Relaxed surfaces of DyRhZn2 (Fm-3m)

Miller indices refer to the conventional cell with roughly a = 6.3 Å. A slab's termination, or an adsorbate's site, needn't be the most stable one. Unless it was free, the lattice is the bulk crystal's, which may come from another functional.

A (311) slab (14 Dy, 14 Rh and 28 Zn atoms), relaxed in PBEsol with the first 22 atoms held:
56
Lattice="7.8407 0 0 2.6136 8.6682 0 0 0 28.8517" pbc="T T F"
Zn 6.534 2.758 12.013
Zn 7.841 7.092 12.013
Rh 3.92 3.546 12.496
Rh 5.227 7.88 12.496
Zn 0 0 12.978
Zn 1.307 4.334 12.978
Dy 5.227 0.788 13.461
Dy 6.534 5.122 13.461
Zn 2.614 1.576 13.943
Zn 3.92 5.91 13.943
Rh 7.841 2.364 14.426
Rh 9.147 6.698 14.426
Zn 5.227 3.152 14.908
Zn 6.534 7.486 14.908
Dy 2.614 3.94 15.391
Dy 3.92 8.274 15.391
Zn 6.534 0.394 15.874
Zn 7.841 4.728 15.874
Rh 3.92 1.182 16.356
Rh 5.227 5.516 16.356
Zn 1.307 1.97 16.839
Zn 2.614 6.304 16.839
Dy 5.779 7.757 7.78
Dy 10.273 8.334 8.219
Zn 5.147 1.033 8.53
Zn 6.572 4.975 8.542
Rh 3.934 6.001 8.799
Rh 2.444 1.496 8.86
Zn 1.793 4.243 8.94
Zn 7.382 2.535 9.191
Zn 8.12 6.892 9.461
Dy 4.527 3.405 9.965
Zn 4.242 8.19 10.256
Rh 6.697 0.341 10.636
Zn 4.021 0.46 10.731
Zn 5.68 6.129 10.724
Rh 7.815 4.653 10.773
Dy 2.653 6.127 11.298
Dy 1.494 2.088 11.35
Dy 6.347 2.64 17.502
Dy 7.801 7.269 17.553
Rh 0.026 0.075 18.079
Zn 3.82 4.268 18.121
Zn 4.774 7.267 18.128
Rh 8.984 4.387 18.216
Zn 6.213 5.206 18.596
Dy 3.314 1.323 18.886
Zn 2.335 6.504 19.391
Zn 8.3 2.193 19.66
Zn 6.047 0.485 19.912
Rh 5.397 3.232 19.992
Rh 6.52 7.395 20.053
Zn 2.694 3.695 20.321
Zn 3.882 8.421 20.31
Dy 8.022 5.062 20.633
Dy 4.676 5.639 21.072

A (311) slab (7 Dy, 7 Rh and 14 Zn atoms), relaxed in PBEsol with the first 10 atoms held:
28
Lattice="4.5268 0 0 -2.2634 7.5069 0 0 0 28.3692" pbc="T T F"
Zn 0 6.824 12.013
Dy 0 4.095 12.496
Zn 0 1.365 12.978
Rh 2.263 6.142 13.461
Zn 2.263 3.412 13.943
Dy 2.263 0.682 14.426
Zn 0 5.46 14.908
Rh 0 2.73 15.391
Zn 0 0 15.874
Dy 2.263 4.777 16.356
Rh 0 0.754 8.1
Zn 0 7.013 8.113
Zn 2.263 5.573 8.347
Dy 2.263 2.388 8.526
Rh 0 5.207 9.81
Zn 0 2.624 10.17
Dy 2.263 7.363 10.507
Zn 2.263 4.394 10.729
Rh 2.263 1.957 11.584
Zn 2.263 2.096 16.778
Rh 0 7.054 17.245
Zn 0 4.55 17.967
Dy 0 1.718 18.366
Zn 2.263 6.472 18.448
Rh 2.263 4.005 19.099
Dy 0 6.658 19.973
Zn 2.263 2.048 20.53
Zn 0 3.656 20.465

A (210) slab (16 Dy, 16 Rh and 32 Zn atoms), relaxed in PBEsol with the first 20 atoms held:
64
Lattice="7.8407 0 0 -2.6136 11.6882 0 0 0 26.7921" pbc="T T F"
Zn 0 1.753 11.965
Zn 1.307 4.675 11.965
Zn 2.614 7.597 11.965
Zn 3.92 10.519 11.965
Dy 5.227 1.169 12.68
Rh 6.534 4.091 12.68
Dy 0 7.013 12.68
Rh 1.307 9.935 12.68
Zn 2.614 0.584 13.396
Zn 3.92 3.506 13.396
Zn 5.227 6.429 13.396
Zn -1.307 9.351 13.396
Rh 0 0 14.112
Dy 1.307 2.922 14.112
Rh 2.614 5.844 14.112
Dy 3.92 8.766 14.112
Zn 6.534 2.338 14.828
Zn 0 5.26 14.828
Zn 1.307 8.182 14.828
Zn 2.614 11.104 14.828
Zn 4.872 6.183 7.346
Zn 6.607 2.161 7.789
Zn -0.46 5.239 7.949
Zn 2.769 4.808 8.203
Zn 0.779 0.377 8.352
Rh 5.192 4.072 8.492
Rh 0.077 10.464 8.802
Dy 2.913 7.929 8.923
Dy -1.288 8.028 8.886
Dy 3.794 1.591 9.05
Zn 4.649 10.117 9.498
Dy 0.713 3.198 9.631
Rh 1.184 6.182 9.765
Rh 6.567 0.759 9.918
Zn 2.087 10.788 10.303
Zn -1.209 5.507 10.504
Zn 5.76 3.021 10.638
Zn 0.751 8.723 10.584
Dy 3.858 5.145 10.925
Dy -0.976 11.119 11.074
Rh 5.143 8.12 11.221
Rh 2.624 2.343 11.446
Rh 3.91 1.748 15.346
Rh -1.222 7.659 15.572
Dy 4.896 4.661 15.718
Dy 0.063 10.634 15.867
Zn 0.774 1.07 16.154
Zn 3.169 7.056 16.208
Zn 5.13 10.272 16.288
Zn 1.833 4.992 16.489
Rh -0.033 3.332 16.874
Rh 2.737 9.597 17.027
Dy 5.821 0.893 17.161
Zn -0.729 5.662 17.294
Dy 2.74 2.5 17.742
Dy 1.008 7.85 17.869
Dy 5.209 7.751 17.906
Rh 3.843 5.315 17.99
Rh 1.342 0.019 18.3
Zn 5.755 3.714 18.44
Zn 1.152 10.971 18.589
Zn 4.38 10.54 18.843
Zn -0.073 1.93 19.003
Zn -0.952 9.596 19.446

A (111) slab (8 Dy, 8 Rh and 16 Zn atoms), relaxed in PBEsol with the first 14 atoms held:
32
Lattice="4.5268 0 0 0 7.8407 0 0 0 30.1245" pbc="T T F"
Zn 2.263 1.307 12.29
Zn 0 5.227 12.29
Rh 0 0 13.214
Rh 2.263 3.92 13.214
Zn 0 2.614 14.138
Zn 2.263 6.534 14.138
Dy 2.263 1.307 15.062
Dy 0 5.227 15.062
Zn 0 0 15.986
Zn 2.263 3.92 15.986
Rh 0 2.614 16.91
Rh 2.263 6.534 16.91
Zn 2.263 1.307 17.834
Zn 0 5.227 17.834
Zn 2.263 5.371 8.093
Dy 0 7.258 8.148
Zn 0 2.314 8.513
Zn 2.263 3.293 9.369
Rh 0 4.839 9.395
Rh 2.263 0.781 9.494
Zn 0 7.837 10.794
Dy 2.263 6.066 10.907
Dy 0 2.771 11.284
Dy 2.263 3.763 18.84
Dy 0 0.468 19.218
Zn 2.263 6.538 19.331
Rh 0 5.752 20.631
Rh 2.263 1.695 20.729
Zn 0 3.241 20.756
Zn 2.263 4.22 21.611
Zn 0 1.163 22.032
Dy 2.263 7.117 21.976

A (331) slab (14 Dy, 14 Rh and 28 Zn atoms), relaxed in PBEsol with the first 22 atoms held:
56
Lattice="9.0536 0 0 2.2634 9.866 0 0 0 25.6209" pbc="T T F"
Zn 2.263 5.712 10.975
Zn 6.79 5.712 10.975
Rh 4.527 4.154 11.342
Rh 9.054 4.154 11.342
Zn 2.263 2.596 11.709
Zn 6.79 2.596 11.709
Dy 4.527 1.039 12.076
Dy 9.054 1.039 12.076
Zn 4.527 9.347 12.443
Zn 9.054 9.347 12.443
Rh 2.263 7.789 12.81
Rh 6.79 7.789 12.81
Zn 4.527 6.231 13.178
Zn 9.054 6.231 13.178
Dy 2.263 4.673 13.545
Dy 6.79 4.673 13.545
Zn 4.527 3.116 13.912
Zn 9.054 3.116 13.912
Rh 2.263 1.558 14.279
Rh 6.79 1.558 14.279
Zn 0 0 14.646
Zn 4.527 0 14.646
Zn 8.735 7.036 7.475
Zn 4.038 6.052 7.912
Zn 4.819 8.991 8.168
Dy 10.598 9.644 8.164
Zn 7.373 9.065 8.4
Rh 6.436 6.688 8.548
Rh 1.792 6.798 8.739
Zn 8.442 4.973 8.953
Dy 2.056 3.666 9.072
Zn 3.948 1.299 9.155
Dy 5.769 3.697 9.155
Zn 8.461 2.387 9.538
Rh 1.558 0.761 9.83
Rh 6.505 0.621 9.977
Dy 8.736 7.497 10.432
Dy 4.716 7.304 10.483
Zn 2.28 8.606 10.524
Zn 6.774 6.971 15.097
Dy 4.338 8.274 15.138
Dy 9.371 8.081 15.188
Rh 9.339 5.091 15.644
Rh 5.232 4.951 15.79
Zn 7.383 3.325 16.083
Dy 1.021 2.015 16.466
Dy 4.734 2.046 16.549
Zn 2.842 4.413 16.466
Zn 7.402 0.739 16.668
Rh 7.262 8.78 16.882
Rh 2.618 8.89 17.073
Zn 1.68 6.513 17.221
Dy 7.509 5.934 17.457
Zn 4.235 6.587 17.453
Zn 5.015 9.526 17.709
Zn 9.373 8.542 18.146
